Relaxed surfaces of Ba2Ag14Pd3 (R-3m)

Miller indices refer to the conventional cell with roughly a = 9.6 Å, c = 14.1 Å. A slab's termination, or an adsorbate's site, needn't be the most stable one. Unless it was free, the lattice is the bulk crystal's, which may come from another functional.

A (10-11) slab (56 Ag, 8 Ba and 12 Pd atoms), relaxed in r2SCAN:
76
Lattice="7.2958 0 0 1.7846 14.4821 0 0 0 30.1958" pbc="T T F"
Pd 1.175 7.503 8.19
Ba 6.081 5.396 8.888
Ba 6.881 12.527 8.99
Ag 5.575 1.576 9.126
Ag 2.284 5.246 9.118
Ag 6.372 8.876 9.123
Ag 3.144 12.585 9.129
Ag 2.745 0.566 9.409
Ag 0.902 2.609 9.444
Ag 3.616 7.819 9.422
Ag 1.789 9.927 9.366
Ag 3.591 3.142 10.387
Ag 4.438 10.416 10.413
Ag 0 0.007 10.762
Ag 8.167 7.212 10.888
Pd 4.525 0.793 11.506
Ag 6.284 2.985 11.482
Pd 1.374 4.356 11.535
Ag 3.741 5.853 11.474
Pd 5.386 8.057 11.534
Ag 7.178 10.198 11.491
Pd 2.213 11.642 11.498
Ag 4.586 13.134 11.499
Ag 1.776 1.547 12.218
Ag 2.662 8.83 12.216
Ag 6.414 5.664 12.559
Ag 7.297 12.915 12.559
Ag 6.329 1.039 13.563
Ag 1.813 6.161 13.564
Ag 7.222 8.275 13.58
Ag 2.684 13.39 13.576
Ba 3.916 3.471 13.945
Ba 4.824 10.712 13.947
Ag 7.695 3.547 13.979
Ag 4.469 7.198 13.978
Ag 8.589 10.795 13.971
Ag 5.355 14.451 13.977
Pd 1.329 1.178 15.098
Pd 2.24 8.431 15.097
Ag 6.396 2.41 16.218
Ag 3.17 6.061 16.217
Ag 7.294 9.64 16.219
Ag 4.061 13.295 16.224
Ba 7.825 13.379 16.249
Ba 6.949 6.138 16.25
Ag 3.643 1.333 16.615
Ag 1.756 3.447 16.632
Ag 4.536 8.57 16.633
Ag 2.67 10.701 16.62
Ag 4.451 3.945 17.637
Ag 5.352 11.176 17.637
Ag 0.907 0.779 17.979
Ag 1.793 8.061 17.978
Pd 5.479 1.552 18.662
Ag 7.124 3.756 18.722
Pd 2.195 5.252 18.661
Ag 4.581 6.623 18.714
Pd 6.34 8.815 18.69
Ag 8.064 10.956 18.696
Pd 3.141 12.449 18.698
Ag 5.472 13.893 18.705
Ag 2.698 2.396 19.308
Ag 3.569 9.602 19.434
Ag 7.275 6.466 19.809
Ag 8.212 13.675 19.783
Ag 7.249 1.789 20.774
Ag 2.667 7 20.752
Ag 8.121 9.043 20.787
Ag 3.565 14.163 20.83
Ag 4.493 0.732 21.073
Ag 1.285 4.362 21.077
Ag 5.29 8.033 21.07
Ag 2.21 11.505 21.067
Ba 5.769 11.564 21.206
Ba 4.784 4.212 21.307
Pd 2.395 2.105 22.006

A (10-11) slab (28 Ag, 4 Ba and 6 Pd atoms), relaxed in r2SCAN with the first 13 atoms held:
38
Lattice="7.2958 0 0 -0.8923 7.241 0 0 0 29.0656" pbc="T T F"
Ag 0.98 1.02 12.473
Ag 5.511 6.144 12.473
Ag -0.409 3.543 12.837
Ba 3.357 3.483 12.784
Ag 2.837 7.213 12.837
Pd 5.957 1.184 13.968
Ag 0.89 2.395 15.098
Ag 4.135 6.065 15.098
Ba 0.369 6.125 15.152
Ag 3.639 1.348 15.462
Ag 5.511 3.464 15.462
Ag 2.837 3.943 16.485
Ag 6.397 0.795 16.864
Ba 1.295 5.307 7.893
Ag 1.726 1.59 8
Ag 5.036 5.334 8
Ag 4.565 0.575 8.284
Ag 6.391 2.64 8.284
Ag 3.726 3.157 9.262
Ag 7.288 0.007 9.636
Pd 2.772 0.799 10.378
Ag 0.986 2.94 10.371
Pd 5.95 4.392 10.378
Ag 3.606 5.903 10.371
Ag 5.525 1.566 11.088
Ag 0.882 5.672 11.425
Pd 1.835 1.559 17.539
Pd 5.081 5.23 17.539
Ag 0.143 3.72 17.581
Ag 2.729 6.644 17.581
Ag 4.589 2.394 18.183
Ag 0.014 6.44 18.652
Ag 0.078 1.789 19.668
Ag 4.637 6.945 19.668
Ag 2.824 0.737 19.949
Ag 6.017 4.348 19.949
Ba 2.51 4.232 20.183
Pd 4.921 2.1 20.886

A (01-12) slab (56 Ag, 8 Ba and 12 Pd atoms), relaxed in r2SCAN:
76
Lattice="7.2958 0 0 0 19.3326 0 0 0 26.5839" pbc="T T F"
Ag 6.974 7.02 7.971
Ag 6.974 12.313 7.971
Pd 3.896 0 8.322
Ag 6.561 9.666 9.007
Ag 6.574 0 9.064
Ag 4.618 2.416 9.098
Ag 4.471 7.513 9.117
Ag 4.471 11.819 9.117
Ag 4.618 16.917 9.098
Ag 1.835 8.253 9.433
Ag 1.835 11.08 9.433
Ag 1.886 1.399 9.491
Ba 2.04 4.769 9.507
Ba 2.04 14.563 9.507
Ag 1.886 17.933 9.491
Ag 5.802 4.907 9.586
Ag 5.802 14.425 9.586
Pd 6.905 2.491 10.557
Pd 6.817 7.277 10.61
Pd 6.817 12.055 10.61
Pd 6.905 16.841 10.557
Ba 4.255 0 11.502
Ag 0.466 0 11.63
Ag 0.474 9.666 11.644
Ba 4.225 9.666 11.649
Ag 4.549 3.469 11.728
Ag 4.455 6.269 11.703
Ag 4.455 13.063 11.703
Ag 4.549 15.864 11.728
Ag 7.265 4.845 12.191
Ag 1.776 7.195 12.235
Ag 1.776 12.138 12.235
Ag 7.265 14.487 12.191
Ag 1.783 2.469 12.253
Ag 1.783 16.863 12.253
Ag 6.403 2.049 13.292
Pd 2.756 4.829 13.292
Ag 6.403 7.549 13.292
Ag 6.403 11.784 13.292
Pd 2.756 14.503 13.292
Ag 6.403 17.283 13.292
Ag 3.728 2.469 14.331
Ag 3.736 7.195 14.348
Ag 3.736 12.138 14.348
Ag 3.728 16.863 14.331
Ag 5.542 4.845 14.393
Ag 5.542 14.487 14.393
Ag 0.962 3.469 14.856
Ag 1.056 6.269 14.881
Ba 1.286 9.666 14.935
Ag 5.037 9.666 14.94
Ag 1.056 13.063 14.881
Ag 0.962 15.864 14.856
Ag 5.045 0 14.954
Ba 1.256 0 15.082
Pd 5.902 2.491 16.027
Pd 5.99 7.277 15.974
Pd 5.99 12.055 15.974
Pd 5.902 16.841 16.027
Ag 7.005 4.907 16.998
Ag 7.005 14.425 16.998
Ag 3.625 1.399 17.093
Ba 3.471 4.769 17.077
Ba 3.471 14.563 17.077
Ag 3.625 17.933 17.093
Ag 3.676 8.253 17.151
Ag 3.676 11.08 17.151
Ag 6.233 0 17.52
Ag 0.893 2.416 17.486
Ag 1.04 7.513 17.467
Ag 1.04 11.819 17.467
Ag 0.893 16.917 17.486
Ag 6.246 9.666 17.577
Pd 1.615 0 18.262
Ag 5.833 7.02 18.613
Ag 5.833 12.313 18.613

A (11-20) slab (42 Ag, 6 Ba and 9 Pd atoms), relaxed in r2SCAN with the first 19 atoms held:
57
Lattice="7.2958 0 0 1.7846 10.7839 0 0 0 28.8865" pbc="T T F"
Ag 5.424 1.576 12.733
Ag 3.657 9.208 12.733
Ag 0.892 5.392 13.328
Ag 2.674 1.039 13.704
Pd 0.446 2.696 13.737
Pd 1.338 8.088 13.737
Ag 6.406 9.744 13.704
Ag 5.514 4.353 13.77
Ag 3.567 6.431 13.77
Ag 0 0 14.146
Ag 2.764 3.816 14.74
Ag 6.316 6.968 14.74
Ag 1.376 1.693 16.153
Ba 5.142 1.774 16.153
Ag 7.302 4.34 16.153
Pd 4.54 5.392 16.153
Ag 1.778 6.444 16.153
Ba 3.939 9.01 16.153
Ag 7.704 9.091 16.153
Ag 2.984 3.654 8.126
Ag 6.096 7.13 8.126
Ag 0 0 8.836
Ag 5.581 4.42 8.846
Ag 3.499 6.364 8.846
Ag 2.654 1 8.963
Ag 6.426 9.784 8.963
Pd 0.548 2.703 9.081
Ag 0.892 5.392 9.14
Pd 8.532 8.081 9.081
Ag 5.311 1.712 9.737
Ag 3.769 9.072 9.737
Pd 3.648 0 11.32
Ba 3.004 3.646 11.339
Ag 6.768 3.697 11.342
Ag 2.312 7.087 11.342
Ba 6.077 7.138 11.339
Ag 0.901 1.044 11.385
Ag 8.18 9.74 11.385
Ag 2.755 3.842 17.589
Ag 6.325 6.942 17.589
Ag 0 0 18.066
Pd 7.731 2.702 18.528
Pd 1.349 8.082 18.528
Ag 2.716 1.055 18.554
Ag 5.482 4.344 18.569
Ag 3.598 6.44 18.569
Ag 6.364 9.729 18.554
Ag 0.892 5.392 19.041
Ag 5.493 1.531 19.687
Ag 3.588 9.253 19.687
Ag 0.933 1.019 20.759
Ag 8.148 9.765 20.759
Pd 3.648 0 20.946
Ag 6.854 3.677 20.915
Ag 2.226 7.106 20.915
Ba 3.1 3.488 21.04
Ba 5.98 7.295 21.04

A (0001) slab (42 Ag, 6 Ba and 9 Pd atoms), relaxed in r2SCAN with the first 19 atoms held:
57
Lattice="9.6663 0 0 -4.8331 8.3712 0 0 0 28.5527" pbc="T T F"
Ag 2.826 0 12.63
Ag 6.84 0 12.63
Ag -1.413 2.447 12.63
Ag 1.413 2.447 12.63
Ba 0 5.581 12.599
Ag -3.42 5.924 12.63
Ag 3.42 5.924 12.63
Ba 4.833 2.79 12.66
Ag 0 0 14.005
Ag -2.384 4.205 14.811
Ag 2.384 4.205 14.811
Ag 0 8.333 14.811
Pd 0 2.79 14.979
Pd -2.417 6.976 14.979
Pd 2.417 6.976 14.979
Ag 2.384 1.376 15.147
Ag 7.283 1.376 15.147
Ag 4.833 5.619 15.147
Ag 0 5.581 15.953
Ba 0 0 7.882
Ba 0 5.581 7.854
Ag 3.462 0.373 8.011
Ag 6.204 0.373 8.011
Ag 2.054 2.812 8.011
Ag 7.612 2.812 8.011
Ag 3.425 5.187 8.011
Ag 6.241 5.187 8.011
Ag 4.833 2.79 9.097
Ag 0 2.768 10.093
Ag -2.436 6.987 10.093
Ag 2.436 6.987 10.093
Pd 2.406 1.389 10.296
Pd 7.26 1.389 10.296
Pd 4.833 5.593 10.296
Ag 4.833 0.028 10.499
Ag 2.441 4.172 10.499
Ag 7.226 4.172 10.499
Ag 0 0 11.24
Ba 4.833 2.79 17.28
Ag -1.419 3.138 17.302
Ag 1.419 3.138 17.302
Ag -2.825 5.574 17.302
Ag 2.825 5.574 17.302
Ag -1.406 8.031 17.302
Ag 1.406 8.031 17.302
Ba 0 0 17.441
Ag 0 5.581 18.827
Ag 2.462 1.422 19.494
Ag 7.204 1.422 19.494
Ag 4.833 5.528 19.494
Pd 4.833 0.082 19.621
Pd 2.487 4.145 19.621
Pd 7.179 4.145 19.621
Ag 0 2.856 19.714
Ag -2.36 6.943 19.714
Ag 2.36 6.943 19.714
Ag 4.833 2.79 20.465

A (12-32) slab (56 Ag, 8 Ba and 12 Pd atoms), relaxed in r2SCAN with the first 30 atoms held:
76
Lattice="10.9306 0 0 1.1912 12.0518 0 0 0 27.1842" pbc="T T F"
Ag 1.191 6.565 11.468
Pd 3.924 6.237 11.713
Pd 9.389 6.237 11.713
Ag 6.656 5.909 11.957
Ba 10.723 9.618 12.206
Ag 2.441 1.909 12.312
Ag 4.761 3.653 12.289
Ag 5.194 0.86 12.639
Ag 10.66 0.913 12.6
Ag 10.939 3.879 12.593
Ag 5.407 8.299 12.801
Pd 7.252 10.325 13.156
Ag 7.906 0.299 13.511
Ag 2.374 4.718 13.719
Ag 2.653 7.685 13.712
Ag 8.119 7.738 13.673
Ag 8.552 4.945 14.023
Ag 10.872 6.689 14
Ba 3.781 11.032 14.106
Ag 6.656 2.689 14.355
Pd 3.924 2.361 14.599
Pd 9.389 2.361 14.599
Ag 1.191 2.032 14.844
Ba 5.258 5.741 15.093
Ag 9.097 10.084 15.199
Ag 11.418 11.829 15.175
Ag 5.474 0.003 15.479
Ag 0.92 9.035 15.525
Ag 6.386 9.088 15.486
Ag 10.872 4.422 15.688
Ag 1.427 3.266 8.04
Ag 0.957 0.334 8.196
Ag 9.671 2.393 8.218
Ag 7.084 3.447 8.164
Ba 2.655 6.834 8.337
Ag 7.446 0.632 8.354
Ag 6.726 10.16 8.685
Pd 3.936 10.148 8.842
Ba 4.121 1.367 9.149
Ag 1.213 9.781 9.063
Pd 9.424 10.062 9.062
Ag 7.886 5.956 9.354
Ag 10.321 7.575 9.466
Ag 10.645 4.787 9.698
Ag 5.262 4.862 9.709
Ag 5.427 7.831 9.819
Ag 9.667 0.125 9.999
Pd 0.549 2.18 10.318
Ag 2.493 4.171 10.546
Ag 2.681 11.622 10.844
Ag 7.86 8.539 10.87
Ag 8.085 11.565 10.858
Ag 5.404 10.587 11.112
Ba 8.049 2.89 11.22
Ag 3.071 8.836 11.159
Pd 1.828 6.423 16.032
Ag 3.663 8.457 16.345
Ag 8.096 3.818 16.52
Ag 7.88 0.722 16.626
Ag 2.612 3.82 16.595
Ag 3.023 1.028 16.879
Ag 5.297 2.899 16.957
Ba 9.264 7.242 17.107
Ag 2.39 10.863 17.258
Pd 5.103 10.562 17.357
Pd 10.596 10.451 17.49
Ag 7.825 10.225 17.696
Ag 5.884 7.891 17.972
Ba 10.635 1.715 18.113
Ag 3.691 6.069 18.077
Ag 1.488 8.233 18.16
Ag 5.498 0.561 18.334
Ag 0.845 5.296 18.323
Ag 6.395 5.146 18.378
Pd 7.397 2.506 18.723
Ag 9.188 4.554 19.026

A (11-23) slab (56 Ag, 8 Ba and 12 Pd atoms), relaxed in r2SCAN with the first 33 atoms held:
76
Lattice="7.2958 0 0 -0.8923 15.4695 0 0 0 29.8475" pbc="T T F"
Ag 4.531 4.536 12.254
Ag -0.006 6.043 12.253
Ag 6.403 9.058 12.254
Ag 1.782 3.813 13.096
Ag 5.027 11.53 13.142
Pd 2.756 6.409 13.239
Ba 1.262 11.558 13.217
Pd 5.957 14.144 13.239
Ag 0.484 1.289 13.337
Ba 4.249 1.261 13.261
Ag 3.729 9.006 13.383
Ag 6.403 3.761 14.224
Ag 5.518 6.776 14.225
Ag 0.98 8.283 14.224
Ag 3.639 13.594 14.638
Ag 0.89 14.691 14.803
Pd 5.957 9.614 14.924
Ag 3.729 4.538 15.044
Ag 0.98 5.635 15.209
Ag 3.639 10.945 15.623
Ag 6.397 12.452 15.622
Ag 5.511 15.467 15.623
Ag 5.027 2.47 16.511
Ag 0.89 10.222 16.465
Ba 1.262 2.498 16.587
Pd 5.957 5.084 16.608
Ba 3.357 7.67 16.63
Pd 1.863 12.819 16.608
Ag -0.409 7.699 16.706
Ag 2.837 15.415 16.752
Ag 5.511 10.17 17.593
Ag 4.625 13.186 17.595
Ag 0.087 14.693 17.593
Ag 5.437 0.788 8.052
Ag 2.616 1.778 8.188
Ag -0.005 2.594 8.909
Ag 4.573 13.684 8.985
Ag 0.027 15.091 8.986
Ba 2.122 5.267 9.737
Ag 5.931 5.154 9.813
Ba 4.3 10.204 9.769
Ag 1.795 12.871 9.782
Pd 3.67 0.02 9.987
Ag 4.599 2.666 10.01
Pd -0.397 7.723 9.961
Ag 0.538 10.382 10.094
Ag 6.432 12.788 10.78
Ag 6.412 0.382 10.889
Ag 1.891 1.941 10.892
Ag 4.548 7.173 11.278
Ag 1.824 8.293 11.442
Pd 6.845 3.219 11.555
Ag 3.745 13.551 11.696
Ag 0.952 14.712 11.853
Ag 3.666 4.519 18.004
Ag 0.907 5.669 18.142
Pd 5.964 0.54 18.293
Ag 2.785 10.915 18.404
Ag 0.077 12.042 18.578
Ag 5.538 6.435 18.936
Ag 3.627 1.822 18.956
Ag 6.375 3.383 18.98
Ag 0.925 1.106 19.844
Ag 4.053 8.901 19.849
Pd 1.842 3.745 19.861
Pd 5.002 11.537 19.879
Ag 6.001 14.086 20.032
Ag 2.816 6.357 20.101
Ba 2.509 13.969 20.109
Ba 0.208 8.994 20.243
Ag 5.536 1.205 20.935
Ag 0.062 5.566 20.885
Ag 4.635 4.223 20.964
Pd 5.12 6.991 21.481
Ag 2.927 2.022 21.66
Ag 0.111 2.98 21.822

A (01-11) slab (70 Ag, 10 Ba and 15 Pd atoms), relaxed in r2SCAN with the first 34 atoms held:
95
Lattice="9.6663 0 0 -4.8331 16.3959 0 0 0 27.3522" pbc="T T F"
Ba 0 14.945 11.537
Pd 2.417 1.308 11.552
Pd 7.25 1.308 11.552
Ba 0 4.067 11.568
Ag -2.007 9.506 11.552
Ag 2.007 9.506 11.552
Ag -2.449 12.373 11.654
Ag 2.449 12.373 11.654
Ag 3.42 3.865 11.847
Ag 6.246 3.865 11.847
Ag 4.833 10.689 12.254
Ag 0 11.362 12.699
Ag 0 0.759 12.805
Pd 4.833 6.061 12.752
Ag 4.833 1.433 13.249
Ag 3.42 8.256 13.656
Ag 6.246 8.256 13.656
Ag -2.384 16.144 13.849
Ag 2.384 16.144 13.849
Ba 0 8.055 13.936
Ag 2.007 2.616 13.951
Ag 7.659 2.616 13.951
Pd -2.417 10.814 13.951
Pd 2.417 10.814 13.951
Ba 4.833 13.573 13.967
Ag 2.449 5.483 14.053
Ag 7.217 5.483 14.053
Ag -1.413 13.371 14.246
Ag 1.413 13.371 14.246
Ag 4.833 3.799 14.654
Ag 0 4.472 15.098
Ag 4.833 10.265 15.204
Pd 0 15.567 15.151
Ag 0 10.939 15.648
Ag 4.833 8.903 8.073
Ag 0 14.725 8.307
Pd 0 3.441 8.351
Ag 4.833 15.071 8.74
Ba 0 10.741 8.893
Ba 4.833 5.503 8.963
Ag -1.442 5.641 8.951
Ag 1.442 5.641 8.951
Ag 2.672 0.051 9.062
Ag 6.994 0.051 9.062
Ag -2.415 13.578 9.104
Ag 2.415 13.578 9.104
Pd 2.499 8.173 9.213
Pd 7.167 8.173 9.213
Ag 2.403 2.923 9.343
Ag 7.264 2.923 9.343
Ag 3.393 10.819 9.465
Ag 6.273 10.819 9.465
Ag 0 1.146 9.88
Ag 4.833 1.816 10.226
Ag 0 7.666 10.361
Pd 4.833 12.931 10.447
Ag 4.833 8.3 10.899
Ag -3.398 15.147 11.306
Ag 3.398 15.147 11.306
Ag 2.45 6.628 11.466
Ag 7.216 6.628 11.466
Ag 3.44 1.356 16.083
Ag 6.227 1.356 16.083
Ba 0 1.117 16.239
Ag -2.438 9.262 16.245
Ag 2.438 9.262 16.245
Pd 2.457 3.927 16.362
Pd 7.21 3.927 16.362
Ag -2.872 12.099 16.358
Ag 2.872 12.099 16.358
Ag -2.381 14.98 16.413
Ag 2.381 14.98 16.413
Ba 4.833 6.654 16.535
Ag -1.444 6.49 16.573
Ag 1.444 6.49 16.573
Ag 0 13.254 17.101
Pd 0 8.724 17.397
Ag 4.833 14.007 17.52
Ag 4.833 3.382 17.739
Ag 0 4.029 17.953
Ag -1.392 10.889 18.403
Ag 1.392 10.889 18.403
Ag 2.26 2.269 18.55
Ag 7.406 2.269 18.55
Pd -2.359 13.459 18.664
Pd 2.359 13.459 18.664
Ag 2.533 5.142 18.838
Ag 7.133 5.142 18.838
Ag -2.325 8.092 18.784
Ag 2.325 8.092 18.784
Ag -3.413 16.039 18.911
Ba 0 16.025 18.876
Ag 3.413 16.039 18.911
Ba 4.833 10.988 18.989
Ag 0 6.529 19.124

A (10-10) slab (56 Ag, 8 Ba and 12 Pd atoms), relaxed in r2SCAN:
76
Lattice="9.6663 0 0 0 14.0978 0 0 0 26.9997" pbc="T T F"
Ag 2.502 7.117 8.038
Ag 2.333 11.69 8.048
Pd 7.515 2.47 8.207
Ag 3.397 4.618 9.113
Ag 6.238 4.696 9.109
Ag 2.781 0.119 9.23
Ag 4.869 2.157 9.237
Ba 9.603 4.666 9.198
Ag 7.005 14.063 9.213
Ba 9.465 9.436 9.259
Ag 4.89 12.033 9.323
Pd 4.797 6.972 9.519
Ag 3.32 9.419 9.45
Ag 0.056 12.751 9.509
Ag 9.648 1.357 9.556
Ag 6.037 9.39 9.836
Ag 2.383 2.514 10.646
Pd 7.293 11.719 10.64
Ag 2.367 6.88 10.735
Ag 7.206 6.875 10.725
Pd 2.46 11.788 10.688
Ag 7.264 2.488 10.831
Ag 1.468 0.021 11.805
Ag 8.263 14.06 11.811
Ba 4.868 0.052 12.042
Ag 2.045 9.398 12.013
Ag 4.839 10.805 12.043
Ba 4.846 4.691 12.149
Ag 9.631 7.225 12.084
Ag 7.637 9.388 12.107
Ag 0.021 11.526 12.084
Pd 0.027 2.345 12.205
Ag 4.804 8.032 12.19
Ag 1.418 4.705 12.388
Ag 8.264 4.7 12.468
Ag 2.47 11.914 13.424
Ag 2.408 2.209 13.545
Pd 7.23 7.038 13.519
Pd 2.397 7.059 13.481
Ag 7.241 11.888 13.454
Ag 7.303 2.184 13.576
Ag 3.431 9.398 14.532
Ag 6.251 9.393 14.612
Ag 9.637 6.066 14.809
Pd 4.86 11.753 14.795
Ag 4.854 2.572 14.916
Ag 2.804 4.71 14.893
Ag 4.798 6.872 14.915
Ba 0.013 9.407 14.851
Ag 0.005 3.293 14.957
Ag 6.878 4.7 14.987
Ba 0.034 14.046 14.958
Ag 3.43 0.037 15.189
Ag 6.301 14.077 15.194
Ag 2.431 11.609 16.169
Pd 7.293 2.31 16.312
Ag 2.373 7.223 16.274
Ag 7.201 7.218 16.264
Pd 2.46 2.379 16.36
Ag 7.216 11.583 16.354
Ag 1.204 4.708 17.164
Ag 4.815 12.741 17.444
Ag 4.889 1.347 17.491
Ag 8.153 4.679 17.549
Pd 9.63 7.125 17.481
Ag 0.057 2.064 17.677
Ba 4.632 4.662 17.741
Ag 2.172 0.034 17.786
Ba 4.77 9.431 17.801
Ag 0.035 11.941 17.762
Ag 7.614 13.978 17.769
Ag 1.405 9.402 17.891
Ag 8.231 9.48 17.887
Pd 2.682 11.627 18.793
Ag 7.166 2.408 18.952
Ag 7.335 6.98 18.962

A (21-31) slab (56 Ag, 8 Ba and 12 Pd atoms), relaxed in r2SCAN with the first 30 atoms held:
76
Lattice="7.2958 0 0 2.677 16.8825 0 0 0 28.8281" pbc="T T F"
Pd 2.231 13.608 12.151
Ag 5.424 1.106 12.413
Ag 2.268 6.789 12.636
Ag 7.298 15.204 12.594
Ba 6.034 6.866 12.659
Ag 7.208 12.247 12.792
Ag 2.674 0.314 13.189
Ag 2.677 16.073 13.315
Ag 8.194 9.324 13.394
Pd 0.446 1.891 13.695
Pd 5.433 10.333 13.695
Ag 2.671 11.341 13.996
Ag 0.892 4.592 14.074
Ag 5.514 3.469 14.201
Ag 3.657 8.418 14.597
Ba 4.831 13.799 14.731
Ag 3.567 5.461 14.796
Ag 8.597 13.876 14.754
Ag 2.764 2.677 14.977
Pd 1.338 7.058 15.238
Ag 7.208 11.438 15.5
Ag 1.376 0.239 15.723
Ba 5.142 0.316 15.746
Ag 6.406 8.654 15.681
Ag 6.316 5.697 15.88
Ag 4.459 10.646 16.276
Ag 1.785 9.524 16.402
Ag 7.302 2.774 16.481
Pd 4.54 3.783 16.782
Pd 2.231 12.224 16.782
Ag 7.331 16.549 8.18
Ag 7.245 0.702 8.279
Ag 2.634 1.617 8.64
Ag 3.007 4.4 8.622
Ag 4.581 15.74 8.815
Pd 0.551 3.23 9.254
Ag 5.594 4.982 9.509
Ba 6.914 13.24 9.505
Ag 5.279 2.159 9.572
Ag 6.104 7.771 9.564
Ag 3.188 13.415 9.619
Ag 8.204 5.795 10.084
Ag 3.51 6.838 10.055
Ag 9.068 15.798 10.33
Pd 3.665 0.008 10.634
Pd 8.539 8.419 10.726
Ag 0.871 0.968 10.991
Ag 1.836 11.11 11.014
Ag 6.427 10.065 11.126
Ag 4.605 14.945 11.522
Ba 2.996 3.487 11.687
Ag 6.762 3.556 11.698
Ag 3.722 9.19 11.745
Ag 4.47 12.008 11.712
Ag 1.802 4.77 17.002
Ag 2.688 14.943 17.077
Ag 7.268 13.797 17.245
Ag 2.785 1.848 17.7
Ag 7.621 7.336 17.806
Ag 5.404 15.809 17.827
Ba 3.86 7.215 17.983
Ag 4.505 13.023 18.184
Pd 0.466 0.529 18.272
Ag 6.363 4.836 18.591
Ag 5.532 2.072 18.776
Ag 3.138 10.643 18.764
Ba 6.898 10.712 18.912
Ag 8.2 15.96 19.059
Ag 3.596 4.004 19.345
Ag 9.044 13.215 19.385
Ag 0.933 2.986 19.522
Pd 1.497 5.686 19.567
Pd 6.343 14.148 19.835
Ag 3.653 15.149 19.957
Ag 6.984 0.738 20.813
Ba 3.192 0.577 20.858
